Relaxed structures: Fm-3m LuS(100) on P4mm PbTiO3(210)

5 cells of LuS(100) on 2 of PbTiO3(210), with [031] along [001]; the film is strained by +3.2% and −2.1% in the plane and +0.1% along its normal. The learned potential PET-MAD placed the film on the substrate, for up to three pairs of terminations. DFT then relaxed up to 6 Å on each side of the interface, with the rest of the substrate held and the rest of the film rigid, and the same atoms of each slab alone.

The interface (25 Lu, 66 O, 22 Pb, 25 S and 22 Ti atoms), relaxed in r2SCAN+rVV10:
160
Lattice="8.2659 0 0 0 8.7102 0 0 0 44.8" pbc="T T F"
O 2.487 1.316 6.599
O 6.62 1.316 6.599
Pb 0.225 5.2 7.006
Pb 4.358 5.2 7.006
O 0.367 2.899 7.645
O 4.5 2.899 7.645
O 2.536 7.063 7.609
O 6.669 7.063 7.609
Pb 3.989 0.124 7.793
Pb 8.121 0.124 7.793
Ti 2.187 2.605 7.764
Ti 6.32 2.605 7.764
O 2.481 4.507 8.111
O 6.614 4.507 8.111
O 0.429 6.029 9.183
O 4.562 6.029 9.183
Ti 2.269 6.264 9.22
Ti 6.402 6.264 9.22
O 2.516 1.748 9.348
O 6.649 1.748 9.348
Pb 0.052 3.524 10.332
Pb 4.185 3.524 10.332
O 2.512 7.815 10.253
O 6.644 7.815 10.253
O 2.556 5.167 11.02
O 6.689 5.167 11.02
Ti 2.203 0.833 11.056
Ti 6.336 0.833 11.056
O 0.447 0.874 11.1
O 4.58 0.874 11.1
O 2.542 2.613 11.921
O 6.676 2.613 11.921
Pb 0.016 6.968 11.921
Pb 4.149 6.968 11.921
O 2.542 0 12.792
O 6.676 0 12.792
O 0.443 4.355 12.792
Ti 2.231 4.355 12.792
O 4.576 4.355 12.792
Ti 6.364 4.355 12.792
Pb 0.016 1.742 13.663
Pb 4.149 1.742 13.663
O 2.542 6.097 13.663
O 6.676 6.097 13.663
O 2.542 3.484 14.534
O 6.676 3.484 14.534
O 0.443 7.839 14.534
Ti 2.231 7.839 14.534
O 4.576 7.839 14.534
Ti 6.364 7.839 14.534
O 2.542 0.871 15.405
O 6.676 0.871 15.405
Pb 0.016 5.226 15.405
Pb 4.149 5.226 15.405
O 0.443 2.613 16.276
Ti 2.231 2.613 16.276
O 4.576 2.613 16.276
Ti 6.364 2.613 16.276
O 2.542 6.968 16.276
O 6.676 6.968 16.276
Pb 0.016 0 17.148
Pb 4.149 0 17.148
O 2.542 4.355 17.148
O 6.676 4.355 17.148
O 2.542 1.742 18.018
O 6.676 1.742 18.018
O 0.443 6.097 18.018
Ti 2.231 6.097 18.018
O 4.576 6.097 18.018
Ti 6.364 6.097 18.018
Pb 0.016 3.484 18.89
Pb 4.149 3.484 18.89
O 2.542 7.839 18.89
O 6.676 7.839 18.89
O 0.443 0.871 19.761
Ti 2.231 0.871 19.761
O 4.576 0.871 19.761
Ti 6.364 0.871 19.761
O 2.542 5.226 19.761
O 6.676 5.226 19.761
O 6.684 2.616 20.618
Pb 4.139 6.966 20.579
Pb 8.263 6.951 20.619
O 2.546 2.599 20.679
O 0.457 4.353 21.545
Ti 2.241 4.366 21.49
O 4.581 4.373 21.475
Ti 6.356 4.356 21.462
O 2.563 8.694 21.478
O 6.663 0.069 21.596
Pb 4.218 1.568 22.195
Pb 0.041 1.672 22.298
O 2.607 6.131 22.333
O 6.595 6.061 22.484
O 6.572 3.351 23.209
O 0.374 7.794 23.213
O 2.701 3.618 23.281
Ti 2.146 7.811 23.283
Ti 6.432 7.813 23.342
O 4.655 7.879 23.289
Pb 4.221 5.471 23.926
O 2.318 0.872 23.952
Pb 8.163 5.141 24.229
O 6.921 0.859 24.525
Ti 2.489 2.481 24.715
Ti 6.216 2.683 24.877
O 2.537 6.955 24.952
O 4.407 2.353 25.17
O 6.667 6.942 25.167
O 0.852 3.084 25.29
Lu 7.459 8.586 26.251
Lu 6.046 5.468 26.802
Lu 2.666 7.087 26.967
S 1.699 0.843 27.234
S 3.521 4.575 27.22
Lu 4.193 1.971 27.316
S 6.762 2.629 27.315
Lu 1.04 3.499 27.309
S 0.251 6.134 27.369
S 5.093 8.084 27.356
S 5.936 5.352 29.844
S 7.597 0.094 29.946
Lu 1.807 1.016 29.927
Lu 6.742 2.716 29.943
Lu 3.461 4.416 29.924
S 2.639 7.074 29.914
S 4.277 1.847 29.984
S 0.96 3.594 29.99
Lu 0.167 6.181 30.005
Lu 5.099 7.997 29.991
Lu 7.588 0.105 32.638
S 1.802 0.976 32.638
Lu 4.282 1.847 32.638
S 6.762 2.719 32.638
Lu 0.976 3.59 32.638
S 3.455 4.46 32.638
Lu 5.935 5.332 32.638
S 0.149 6.203 32.638
Lu 2.629 7.074 32.638
S 5.109 7.945 32.638
S 7.589 0.102 35.271
Lu 1.804 0.974 35.331
S 4.282 1.844 35.271
Lu 6.763 2.716 35.331
S 0.976 3.586 35.271
Lu 3.457 4.458 35.331
S 5.936 5.328 35.271
Lu 0.151 6.2 35.331
S 2.629 7.07 35.271
Lu 5.11 7.943 35.331
Lu 7.591 0.106 37.831
Lu 4.285 1.849 37.831
Lu 0.978 3.591 37.831
Lu 5.938 5.333 37.831
Lu 2.631 7.075 37.831
S 1.806 0.975 38.147
S 6.765 2.717 38.147
S 3.459 4.459 38.147
S 0.153 6.201 38.147
S 5.112 7.943 38.147

The strained slab of Fm-3m LuS(100) alone (25 Lu and 25 S atoms), relaxed in r2SCAN+rVV10:
50
Lattice="8.2659 0 0 0 8.7102 0 0 0 25.6" pbc="T T F"
S 1.783 0.961 7.284
S 6.743 2.703 7.284
S 3.436 4.445 7.284
S 0.13 6.187 7.284
S 5.089 7.929 7.284
Lu 7.569 0.09 7.655
Lu 4.263 1.832 7.655
Lu 0.957 3.574 7.655
Lu 5.916 5.316 7.655
Lu 2.61 7.058 7.655
Lu 1.783 0.962 10.059
Lu 6.742 2.703 10.059
Lu 3.436 4.446 10.059
Lu 0.13 6.188 10.059
Lu 5.089 7.93 10.059
S 7.569 0.09 10.193
S 4.263 1.832 10.193
S 0.957 3.575 10.193
S 5.916 5.316 10.193
S 2.61 7.059 10.193
Lu 7.569 0.091 12.801
S 1.783 0.962 12.801
Lu 4.263 1.833 12.801
S 6.742 2.704 12.801
Lu 0.956 3.575 12.801
S 3.436 4.446 12.801
Lu 5.916 5.317 12.801
S 0.13 6.189 12.801
Lu 2.609 7.059 12.801
S 5.089 7.931 12.801
S 7.569 0.088 15.434
S 4.263 1.83 15.434
S 0.957 3.572 15.434
S 5.916 5.314 15.434
S 2.61 7.056 15.434
Lu 1.784 0.96 15.494
Lu 6.744 2.702 15.494
Lu 3.438 4.444 15.494
Lu 0.131 6.186 15.494
Lu 5.091 7.928 15.494
Lu 7.572 0.092 17.994
Lu 4.265 1.834 17.994
Lu 0.959 3.576 17.994
Lu 5.918 5.319 17.994
Lu 2.612 7.061 17.994
S 1.786 0.961 18.311
S 6.746 2.703 18.311
S 3.44 4.445 18.311
S 0.133 6.187 18.311
S 5.093 7.929 18.311
